Relaxed structures: LaInOSe2

In LaInOSe2, every La atom was replaced by Sc, Y or Lu. Each began in the structure of LaInOSe2, and the atoms and the lattice relaxed within its symmetry.

LaInOSe2 (Aem2), relaxed in AM05 (VASP):
{"group": "Aem2", "cell": {"a": 13.352, "b": 5.784, "c": 5.857}, "sites": [["In", "4c", 0.3901, 0.25, 0.0587], ["La", "4c", 0.0899, 0.25, 0.4992], ["O", "4a", 0, 0, 0.251], ["Se", "4c", 0.2039, 0.25, 0.9985], ["Se", "4c", 0.413, 0.25, 0.5191]]}

LaInOSe2 (Aem2), relaxed in r2SCAN+D3(BJ)-ATM (our DFT code):
{"group": "Aem2", "cell": {"a": 13.366, "b": 5.81, "c": 5.893}, "sites": [["In", "4c", 0.3909, 0.25, 0.06], ["La", "4c", 0.0906, 0.25, 0.4995], ["O", "4a", 0, 0, 0.2512], ["Se", "4c", 0.2058, 0.25, 0.9987], ["Se", "4c", 0.4126, 0.25, 0.5172]]}

LaInOSe2 (Aem2), relaxed in MS1 (VASP):
{"group": "Aem2", "cell": {"a": 13.514, "b": 5.834, "c": 5.919}, "sites": [["In", "4c", 0.3908, 0.25, 0.0537], ["La", "4c", 0.0889, 0.25, 0.5042], ["O", "4a", 0, 0, 0.2558], ["Se", "4c", 0.2058, 0.25, 0.0021], ["Se", "4c", 0.4144, 0.25, 0.5107]]}

ScInOSe2 (P4/nmm), relaxed in PBEsol (our DFT code):
{"group": "P4/nmm", "origin": 2, "cell": {"a": 3.64, "c": 15.098}, "sites": [["In", "2c", 0.25, 0.25, 0.3402], ["O", "2a", 0.25, 0.75, 0], ["Sc", "2c", 0.25, 0.25, 0.9329], ["Se", "2c", 0.25, 0.25, 0.1709], ["Se", "2c", 0.25, 0.25, 0.5959]]}

ScInOSe2 (P4/nmm), relaxed in r2SCAN+D3(BJ)-ATM (our DFT code):
{"group": "P4/nmm", "origin": 2, "cell": {"a": 3.659, "c": 15.114}, "sites": [["In", "2c", 0.25, 0.25, 0.3402], ["O", "2a", 0.25, 0.75, 0], ["Sc", "2c", 0.25, 0.25, 0.9328], ["Se", "2c", 0.25, 0.25, 0.1719], ["Se", "2c", 0.25, 0.25, 0.5977]]}

ScInOSe2 (started in P4/nmm), relaxed in MS1 (VASP):
{"group": "Cmme", "cell": {"a": 5.207, "b": 5.208, "c": 15.67}, "sites": [["In", "4g", 0, 0.25, 0.3318], ["O", "4a", 0.25, 0, 0], ["Sc", "4g", 0, 0.25, 0.9339], ["Se", "4g", 0, 0.25, 0.1682], ["Se", "4g", 0, 0.25, 0.6073]]}

ScInOSe2 (P4/nmm), relaxed in HSE06 (our DFT code):
{"group": "P4/nmm", "origin": 2, "cell": {"a": 3.66, "c": 15.456}, "sites": [["In", "2c", 0.25, 0.25, 0.3323], ["O", "2a", 0.25, 0.75, 0], ["Sc", "2c", 0.25, 0.25, 0.9347], ["Se", "2c", 0.25, 0.25, 0.1686], ["Se", "2c", 0.25, 0.25, 0.6041]]}

YInOSe2 (P4/nmm), relaxed in r2SCAN+D3(BJ)-ATM (our DFT code):
{"group": "P4/nmm", "origin": 2, "cell": {"a": 3.953, "c": 13.434}, "sites": [["In", "2c", 0.25, 0.25, 0.3836], ["O", "2a", 0.25, 0.75, 0], ["Se", "2c", 0.25, 0.25, 0.1965], ["Se", "2c", 0.25, 0.25, 0.5862], ["Y", "2c", 0.25, 0.25, 0.9186]]}

YInOSe2 (started in P4/nmm), relaxed in MS1 (VASP):
{"group": "Cmme", "cell": {"a": 5.625, "b": 5.625, "c": 13.544}, "sites": [["In", "4g", 0, 0.25, 0.384], ["O", "4a", 0.25, 0, 0], ["Se", "4g", 0, 0.25, 0.197], ["Se", "4g", 0, 0.25, 0.5849], ["Y", "4g", 0, 0.25, 0.9194]]}

LuInOSe2 (P4/nmm), relaxed in AM05 (VASP):
{"group": "P4/nmm", "origin": 2, "cell": {"a": 3.885, "c": 13.501}, "sites": [["In", "2c", 0.25, 0.25, 0.3788], ["Lu", "2c", 0.25, 0.25, 0.921], ["O", "2a", 0.25, 0.75, 0], ["Se", "2c", 0.25, 0.25, 0.1916], ["Se", "2c", 0.25, 0.25, 0.5842]]}

LuInOSe2 (P4/nmm), relaxed in r2SCAN+D3(BJ)-ATM (our DFT code):
{"group": "P4/nmm", "origin": 2, "cell": {"a": 3.89, "c": 13.496}, "sites": [["In", "2c", 0.25, 0.25, 0.3794], ["Lu", "2c", 0.25, 0.25, 0.9211], ["O", "2a", 0.25, 0.75, 0], ["Se", "2c", 0.25, 0.25, 0.1928], ["Se", "2c", 0.25, 0.25, 0.5853]]}

LuInOSe2 (started in P4/nmm), relaxed in MS1 (VASP):
{"group": "Cmme", "cell": {"a": 5.534, "b": 5.536, "c": 13.577}, "sites": [["In", "4g", 0, 0.25, 0.6201], ["Lu", "4g", 0, 0.25, 0.0795], ["O", "4a", 0.25, 0, 0], ["Se", "4g", 0, 0.25, 0.4159], ["Se", "4g", 0, 0.25, 0.8068]]}

LuInOSe2 (P4/nmm), relaxed in HSE06 (our DFT code):
{"group": "P4/nmm", "origin": 2, "cell": {"a": 3.912, "c": 13.527}, "sites": [["In", "2c", 0.25, 0.25, 0.3805], ["Lu", "2c", 0.25, 0.25, 0.9216], ["O", "2a", 0.25, 0.75, 0], ["Se", "2c", 0.25, 0.25, 0.1945], ["Se", "2c", 0.25, 0.25, 0.5837]]}

YInOSe2 (Aem2), held on the lattice of LaInOSe2, relaxed in r2SCAN (our DFT code):
{"group": "Aem2", "cell": {"a": 13.416, "b": 5.831, "c": 5.928}, "sites": [["In", "4c", 0.3861, 0.25, 0.0581], ["O", "4a", 0, 0, 0.2518], ["Se", "4c", 0.198, 0.25, 0.005], ["Se", "4c", 0.4147, 0.25, 0.5123], ["Y", "4c", 0.0761, 0.25, 0.4993]]}

YInOSe2 (Aem2), held on the lattice of LaInOSe2, relaxed in PBEsol (our DFT code):
{"group": "Aem2", "cell": {"a": 13.32, "b": 5.774, "c": 5.831}, "sites": [["In", "4c", 0.3857, 0.25, 0.0501], ["O", "4a", 0, 0, 0.2527], ["Se", "4c", 0.1956, 0.25, 0.0057], ["Se", "4c", 0.4135, 0.25, 0.5173], ["Y", "4c", 0.077, 0.25, 0.5007]]}

YInOSe2 (Aem2), held on the lattice of LaInOSe2, relaxed in r2SCAN+D3(BJ)-ATM (our DFT code):
{"group": "Aem2", "cell": {"a": 13.363, "b": 5.81, "c": 5.894}, "sites": [["In", "4c", 0.3863, 0.25, 0.0568], ["O", "4a", 0, 0, 0.2511], ["Se", "4c", 0.1978, 0.25, 0.0051], ["Se", "4c", 0.4139, 0.25, 0.5148], ["Y", "4c", 0.0768, 0.25, 0.4987]]}

YInOSe2 (Aem2), held on the lattice of LaInOSe2, relaxed in MS1 (VASP):
{"group": "Aem2", "cell": {"a": 13.476, "b": 5.828, "c": 5.949}, "sites": [["In", "4c", 0.386, 0.25, 0.0543], ["O", "4a", 0, 0, 0.2563], ["Se", "4c", 0.198, 0.25, 0.0048], ["Se", "4c", 0.4156, 0.25, 0.5069], ["Y", "4c", 0.0761, 0.25, 0.5042]]}

YInOSe2 (Aem2), held on the lattice of LaInOSe2, relaxed in HSE06 (our DFT code):
{"group": "Aem2", "cell": {"a": 13.418, "b": 5.817, "c": 5.926}, "sites": [["In", "4c", 0.3864, 0.25, 0.0816], ["O", "4a", 0, 0, 0.2282], ["Se", "4c", 0.1999, 0.25, 0.0156], ["Se", "4c", 0.416, 0.25, 0.5302], ["Y", "4c", 0.0754, 0.25, 0.4708]]}
